Relaxed structures: Os3Sr on amorphous HfO2

The learned potential PET-MAD made the oxide and the electrode by melting and quenching. DFT then relaxed the atoms toward forces of 0.1 eV/Å.

A periodic stack of oxide and electrode (Hf42O84Os37Sr12), relaxed in r2SCAN:
175
Lattice="10.5 0 0 0 10.5 0 0 0 24.4797" pbc="T T T"
Hf 2.24 8.112 0.058
Hf 2.37 2.481 0.153
O 7.943 3.984 0.559
Hf 5.967 3.465 0.701
O 1.135 6.365 0.727
Hf 4.887 0.466 0.823
O 0.703 9.085 0.88
O 3.589 6.823 0.974
Hf 5.444 7.497 1.085
O 3.652 9.32 1.101
O 6.306 9.437 1.086
Hf 9.945 4.094 1.341
O 8.836 8.972 1.319
O 4.228 2.384 1.359
O 9.225 6.019 1.365
O 1.439 1.235 1.45
Hf 10.103 0.234 1.728
O 1.439 3.805 1.947
O 5.052 4.83 2.114
Hf 3.051 5.143 2.075
O 6.927 6.752 2.077
Hf 10.335 7.531 2.118
O 9.73 2.401 2.394
O 6.568 2.903 2.731
O 8.213 0.387 2.825
O 5.104 0.39 2.857
Hf 7.316 9.053 2.946
O 1.714 8.301 3.037
O 5.147 8.289 3.22
Hf 3.421 9.531 3.225
Hf 1.46 2.208 3.404
Hf 6.644 5.13 3.478
O 0.327 0.364 3.722
O 3.133 3.493 3.727
O 0.324 6.124 3.656
O 8.957 8.072 3.682
O 3.138 6.066 3.81
O 2.971 0.908 3.89
Hf 8.192 2.138 3.879
Hf 4.789 2.176 3.927
O 8.473 4.271 4.031
O 6.784 6.629 4.747
O 0.457 3.114 4.848
O 5.419 4.255 4.809
Hf 1.857 7.294 4.833
O 6.994 9.292 4.914
O 6.478 1.655 5.006
Hf 10.257 4.937 5.13
O 3.301 8.738 5.096
Hf 5.314 8.021 5.487
O 8.913 1.366 5.646
Hf 3.521 4.565 5.604
O 0.241 8.316 5.612
Hf 10.447 10.337 5.641
Hf 8.462 7.82 5.76
O 3.917 2.325 5.938
O 1.57 5.552 5.973
O 4.239 6.442 6.282
O 9.069 5.946 6.393
Hf 7.131 0.482 6.542
O 5.141 9.956 6.602
O 1.432 0.496 6.654
O 8.774 9.628 6.707
O 6.776 7.647 6.956
Hf 3.451 0.665 7.113
Sr 6.603 5.127 7.128
Os 4.072 3.187 7.966
Sr 10.001 1.773 8.603
Sr 2.778 6.217 8.631
Sr 5.918 8.786 8.824
Os 6.688 1.774 9.164
Os 2.272 2.876 9.559
Os 4.255 1.156 9.664
Sr 9.29 6.174 9.846
Os 5.164 4.022 9.955
Os 1.954 0.234 10.133
Os 0.358 8.942 10.226
Os 8.545 9.661 10.389
Os 7.518 3.712 10.819
Os 6.129 6.194 10.975
Os 8.275 1.348 11.242
Os 3.951 8.696 11.154
Os 5.971 0.257 11.253
Os 1.678 4.632 11.423
Os 3.713 3.037 11.712
Os 3.703 6.088 11.663
Os 1.321 1.985 11.808
Os 1.441 7.33 11.763
Os 6.888 8.372 11.794
Os 3.441 0.497 12.213
Os 9.794 3.69 12.192
Os 9.363 8.271 12.529
Os 0.974 9.959 12.494
Os 5.647 4.308 12.727
Os 7.919 5.654 12.856
Os 10.418 5.834 13.055
Os 9.974 1.341 13.325
Os 7.62 2.809 13.291
Os 7.565 0.079 13.428
Os 5.412 1.705 13.422
Os 5.182 9.49 13.398
Os 3.239 7.936 13.505
Os 5.299 6.607 13.737
Os 0.899 7.92 14.347
Os 7.397 7.942 14.313
Sr 2.689 4.76 14.513
Os 9.691 9.766 14.585
Sr 2.555 0.66 15.147
Os 9.278 6.811 15.223
Sr 9.777 3.594 15.494
Sr 6.588 4.668 15.706
Sr 6.852 0.686 16.257
Sr 4.883 8.069 16.55
Sr 0.037 9.957 17.526
O 2.3 0.98 17.721
O 7.093 8.64 17.718
Hf 8.297 6.997 17.795
O 6.605 5.692 18.01
O 7.264 2.688 18.129
O 5.072 10.387 18.079
Hf 1.213 2.65 18.164
O 9.916 2.015 18.303
O 1.452 4.641 18.621
O 4.353 3.164 18.7
O 9.909 7.997 18.754
Hf 3.816 1.045 19.129
Hf 6.144 4.095 19.076
O 9.148 5.672 19.349
Hf 6.578 9.611 19.372
Hf 0.651 6.463 19.45
O 8.706 10.425 19.49
Hf 8.376 1.964 19.735
O 2.761 6.495 19.836
O 2.215 2.417 19.933
Hf 3.029 4.335 19.967
O 6.452 1.04 20.138
O 2.869 9.98 20.194
O 7.729 8.223 20.42
O 5.155 8.571 20.429
O 7.386 3.665 20.572
O 4.934 4.811 20.649
O 0.928 8.121 20.722
Hf 9.658 9.131 20.82
O 9.736 3.04 21.111
Hf 3.092 8.062 21.13
O 4.243 1.409 21.212
Hf 8.908 4.943 21.202
O 0.448 5.468 21.177
O 0.261 0.246 21.587
O 2.729 4.452 21.931
Hf 2.556 0.57 21.956
Hf 6.457 7.889 21.96
O 8.087 1.334 22.086
O 7.32 5.979 22.13
Hf 6.048 1.416 22.21
O 4.618 7.044 22.384
O 8.807 8.907 22.639
Hf 10.007 1.768 22.671
Hf 4.568 5.008 22.665
O 6.177 9.895 22.718
O 1.56 2.047 22.828
O 2.093 6.96 22.834
O 2.731 9.286 22.829
O 5.549 3.261 23.091
Hf 1.178 5.277 23.133
O 9.559 5.476 23.19
O 3.639 1.061 23.77
O 6.925 7.749 24.021
Hf 7.823 9.868 24.079
O 0.243 3.429 24.151
Hf 7.878 5.939 24.231
O 3.022 4.424 24.344
O 5.824 5.451 24.349
O 9.364 0.769 24.398
O 6.503 1.33 24.439

A periodic stack of oxide and electrode (Hf42O84Os37Sr12), relaxed in r2SCAN:
175
Lattice="10.5 0 0 0 10.5 0 0 0 25.1124" pbc="T T T"
Hf 6.565 0.556 0.006
O 5.082 3.601 0.222
Hf 1.184 0.443 0.34
O 9.43 7.382 0.294
O 9.568 0.228 0.597
O 6.82 5.417 0.552
Hf 1.199 7.192 0.635
O 3.29 7.603 0.559
O 7.492 9.33 0.583
Hf 4.633 5.734 0.734
Hf 7.416 7.35 0.968
Hf 7.967 3.754 1.29
O 5.11 0.887 1.505
O 1.878 3.216 1.488
Hf 3.899 2.607 1.552
O 2.581 9.946 1.647
O 7.454 1.763 1.778
O 5.558 7.397 1.841
Hf 4.407 9.238 1.839
O 0.793 5.614 1.996
O 0.781 0.754 2.34
O 4.104 4.629 2.304
O 0.429 8.217 2.266
O 9.6 3.074 2.436
Hf 9.29 0.924 2.607
O 8.25 6.831 2.686
O 7.29 4.471 3.153
O 7.698 10.116 3.185
Hf 1.163 3.809 3.295
Hf 1.45 9.552 3.416
Hf 6.281 1.297 3.502
O 3.406 8.252 3.482
Hf 10.149 6.821 3.604
O 4.957 10.239 3.587
O 2.978 2.54 3.657
Hf 4.504 3.909 4.225
O 10.079 4.929 4.316
Hf 6.921 6.495 4.309
O 10.089 10.248 4.322
O 8.387 1.717 4.385
O 2.418 4.948 4.479
O 4.965 5.896 4.591
O 0.675 2.383 4.723
Hf 8.452 3.764 4.698
O 1.159 7.65 4.678
Hf 3.046 6.836 4.79
O 8.771 7.615 4.929
O 2.594 10.363 4.865
O 6.158 2.859 4.999
Hf 8.007 9.465 5.046
O 6.273 8.266 5.124
Hf 4.565 9.544 5.429
Hf 2.453 1.713 5.596
O 6.297 0.292 5.677
O 7.544 5.269 5.704
Hf 9.904 1.279 5.955
O 3.86 3.078 6.116
O 3.723 7.864 6.365
O 9.085 2.985 6.599
O 8.842 10.266 6.71
O 3.978 0.539 6.79
Hf 5.439 1.956 6.794
O 1.096 1.324 7.088
Sr 7.941 4.674 8.072
Sr 4.754 6.686 8.479
Sr 8.123 9.667 8.915
Sr 3.043 0.136 9.055
Sr 0.089 2.689 9.069
Os 5.696 2.634 9.408
Sr 0.962 6.771 9.363
Os 7.421 6.759 10.454
Os 5.567 8.793 10.644
Os 3.653 3.114 10.736
Os 6.068 4.828 10.685
Os 6.137 0.658 10.801
Os 7.831 2.761 11.01
Os 9.43 5.392 11.228
Os 1.529 1.747 11.495
Os 9.543 0.337 11.649
Os 1.466 4.323 11.594
Os 9.9 8.357 11.599
Os 3.498 8.389 11.74
Os 3.811 5.56 11.825
Os 3.882 0.717 12.03
Os 7.515 9.191 12.14
Os 1.406 9.794 12.219
Os 9.914 3 12.309
Os 1.451 7.011 12.297
Os 5.627 2.775 12.539
Os 6.101 6.887 12.701
Os 7.515 4.572 12.918
Os 7.499 1.088 13.135
Os 8.568 6.983 13.111
Os 3.181 3.08 13.331
Os 10.227 5.109 13.698
Os 3.883 7.141 13.886
Os 10.152 1.06 14.006
Os 5.073 4.855 14.042
Os 2.22 5.276 14.016
Os 2.085 0.995 14.098
Os 3.546 9.556 14.108
Os 6.087 9.144 14.221
Os 5.13 0.958 14.281
Os 8.901 3.04 14.716
Os 6.477 3.007 14.945
Os 0.96 3.195 14.985
Sr 0.539 8.281 15.01
Sr 7.514 6.03 15.853
Sr 7.712 0.164 16.368
Sr 3.681 3.394 16.668
Sr 3.863 7.779 16.951
Sr 10.218 2.686 17.807
O 1.479 7.759 17.838
O 1.265 0.704 18.347
O 9.292 9.594 18.331
O 3.481 5.569 18.522
O 4.256 2.109 18.713
Hf 0.824 9.361 18.921
Hf 1.528 6.124 19.19
O 5.106 7.762 19.209
O 10.218 5.37 19.291
O 1.507 3.184 19.398
O 8.071 1.73 19.527
O 6.324 3.927 19.534
Hf 5.233 5.718 19.475
O 6.317 10.366 19.512
Hf 2.619 1.454 19.646
O 2.807 9.725 19.818
Hf 5.937 1.909 19.863
Hf 8.452 10.222 19.981
O 7.422 6.009 20.361
O 0.859 7.713 20.398
Hf 4.76 9.382 20.355
O 10.39 10.011 20.688
Hf 9.249 6.961 20.799
O 7.871 8.494 20.902
O 4.431 0.963 21.018
Hf 7.933 4.014 20.973
O 2.06 5.313 21.002
Hf 0.829 3.677 21.261
O 4.796 5.868 21.342
O 1.939 1.866 21.536
O 6.709 2.579 21.694
O 9.499 2.683 21.745
O 9.715 5.152 21.781
O 5.249 8.596 22.106
Hf 6.57 6.925 22.164
Hf 1.083 9.005 22.249
O 4.161 3.542 22.664
O 2.464 7.439 22.731
O 9.931 7.909 22.7
O 7.241 4.881 22.757
Hf 3.121 5.412 22.778
Hf 3.443 1.526 22.933
O 2.876 9.991 22.898
O 1.605 3.911 23.096
O 0.017 0.075 23.239
O 7.93 0.116 23.467
Hf 9.27 1.678 23.468
Hf 5.977 3.365 23.507
Hf 9.131 6.078 23.645
O 5.355 1.392 23.685
Hf 3.966 8.404 23.742
O 4.886 6.472 23.781
O 7.534 7.459 23.887
O 0.639 6.041 24.209
Hf 9.176 9.188 24.35
O 7.623 2.508 24.542
O 0.242 2.236 24.682
O 0.954 8.967 24.701
O 2.841 1.524 24.854
O 2.88 5.164 24.891
Hf 0.959 4.125 25.034
O 9.342 4.474 25.047
O 5.064 9.507 24.984

A periodic stack of oxide and electrode (Hf42O84Os37Sr12), relaxed in r2SCAN:
175
Lattice="10.5 0 0 0 10.5 0 0 0 25.4572" pbc="T T T"
Hf 8.128 4.266 0.006
Hf 5.35 1.496 0.131
Hf 8.68 8.618 0.093
Hf 3.081 8.864 0.212
Hf 5.467 6.408 0.312
O 6.968 7.851 0.331
O 1.581 10.319 0.747
O 4.258 10.466 0.773
O 9.833 7.172 1
O 4.3 2.899 1.095
O 3.873 5.356 1.149
O 1.445 4.569 1.153
O 2.042 7.423 1.184
O 6.795 5.028 1.439
O 6.628 0.672 1.456
O 9.153 4.157 1.734
O 4.63 7.832 1.655
O 10.01 1.581 1.763
O 9.065 9.409 1.999
O 2.087 2.303 2.186
Hf 0.325 3.344 2.535
Hf 5.247 9.674 2.539
Hf 3.356 4.033 2.618
Hf 2.401 0.369 2.693
Hf 8.292 0.706 2.659
Hf 10.071 7.803 2.967
Hf 2.908 7.643 3.071
Hf 7.764 4.392 3.276
O 1.058 6.488 3.327
O 1.288 9.172 3.354
O 4.293 0.682 3.494
O 7.036 2.51 3.558
O 8.846 6.3 3.619
O 6.992 9.888 3.753
O 3.686 5.761 3.85
O 1.678 3.961 4.019
O 4.451 8.574 4.136
O 9.514 3.383 4.213
O 4.3 3.271 4.262
O 9.199 0.579 4.419
O 1.599 0.975 4.558
O 6.864 5.418 4.835
O 9.645 8.432 4.907
Hf 1.617 5.819 5.139
Hf 5.612 1.791 5.214
O 2.307 7.684 5.269
Hf 0.878 9.709 5.412
Hf 4.921 5.073 5.494
Hf 2.459 2.635 5.574
Hf 8.598 6.556 5.646
Hf 7.794 9.869 5.638
Hf 9.502 2.073 5.878
Hf 4.137 8.72 6.096
O 5.71 10.043 6.07
O 7.506 1.35 6.175
O 10.463 5.989 6.209
O 2.875 4.63 6.296
O 3.901 1.623 6.402
O 5.695 3.466 6.39
O 4.774 6.834 6.514
O 2.431 9.745 6.638
O 10.083 0.141 6.676
O 0.801 2.679 6.69
O 7.841 8.069 6.685
Sr 1.088 4.763 8.358
Sr 1.595 0.578 8.618
Sr 5.24 2.029 8.658
Sr 4.962 6.3 8.941
Sr 8.803 8.063 9.282
Sr 8.602 3.23 10.228
Os 3.042 8.263 10.509
Os 2.975 3.547 10.585
Os 4.825 10.215 11.056
Os 6.869 6.17 11.336
Os 0.99 7.085 11.313
Os 9.324 0.278 11.407
Os 5.345 4.066 11.358
Os 1.208 9.809 11.442
Os 1.139 1.903 11.564
Os 0.886 4.436 11.596
Os 3.252 5.857 11.64
Os 7.096 9.404 11.585
Os 4.981 7.836 11.936
Os 3.879 1.806 11.99
Os 6.566 1.482 12.111
Os 9.267 5.92 12.215
Os 9.662 8.448 12.326
Os 7.598 4.205 13.049
Os 3.518 9.93 13.199
Os 9.592 1.89 13.267
Os 5.43 5.629 13.449
Os 7.407 7.593 13.498
Os 1.422 8.469 13.593
Os 1.302 5.827 13.663
Os 8.025 10.366 13.749
Os 1.25 0.534 13.832
Os 5.33 3.138 13.75
Os 1.329 3.226 13.831
Os 3.516 7.228 14.054
Os 9.704 4.39 14.356
Os 9.777 7.115 14.517
Os 5.601 0.523 14.595
Os 3.258 1.794 14.594
Os 7.533 2.258 14.629
Os 3.375 4.576 14.602
Os 5.507 8.646 14.578
Os 9.962 9.581 14.932
Sr 7.248 5.585 16.038
Sr 3.086 9.682 16.471
Sr 10.481 1.815 16.679
Sr 1.406 6.045 16.801
Sr 5.142 2.808 17.07
Sr 7.415 9.703 17.076
O 1.502 0.32 18.296
O 0.116 7.369 18.556
O 2.889 8.444 18.883
O 4.464 0.224 19.012
O 3.409 2.994 18.988
O 6.597 8.168 19.325
Hf 0.925 9.036 19.262
O 6.597 2.859 19.407
O 8.78 5.026 19.439
O 7.32 0.229 19.523
Hf 2.818 1.189 19.547
O 9.711 2.159 19.744
O 1.694 5.285 19.7
Hf 6.862 6.23 19.812
Hf 3.583 4.778 19.903
Hf 4.546 8.502 19.936
O 4.837 6.445 19.996
O 9.728 9.793 20.087
Hf 10.441 6.167 20.165
Hf 5.84 1.239 20.36
Hf 8.243 3.362 20.403
O 8.612 7.223 20.83
Hf 7.831 9.214 20.795
O 1.662 10.473 20.912
O 0.925 7.826 21.082
Hf 10.239 0.983 21.245
O 3.891 1.401 21.31
O 5.766 9.818 21.258
O 7.078 4.949 21.533
O 4.269 4.217 21.62
O 3.704 8.405 21.764
O 1.244 2.505 21.887
O 6.613 2.252 22.038
O 9.983 5.221 21.986
O 8.547 0.097 22.149
O 9.144 2.606 22.227
Hf 1.841 8.9 22.526
O 6.984 8.049 22.639
Hf 2.69 1.441 22.929
Hf 5.741 4.026 22.903
Hf 8.415 6.472 22.852
Hf 5.317 9.106 23.154
O 0.811 0.204 23.306
Hf 0.198 3.752 23.274
Hf 7.946 1.391 23.567
O 3.338 10.103 23.638
O 4.165 2.498 23.936
O 9.456 7.769 23.887
O 6.201 0.249 24.024
O 1.72 5.021 23.974
O 7.093 5.467 24.109
O 1.696 7.896 24.221
O 4.651 5.065 24.282
O 1.603 2.451 24.532
O 9.662 5.205 24.525
O 4.556 7.845 24.525
O 9.439 2.642 24.656
O 6.81 2.845 24.684
O 8.97 0.087 24.91
Hf 3.147 4.013 25.096
Hf 0.271 1.005 25.291
Hf 0.845 6.357 25.352
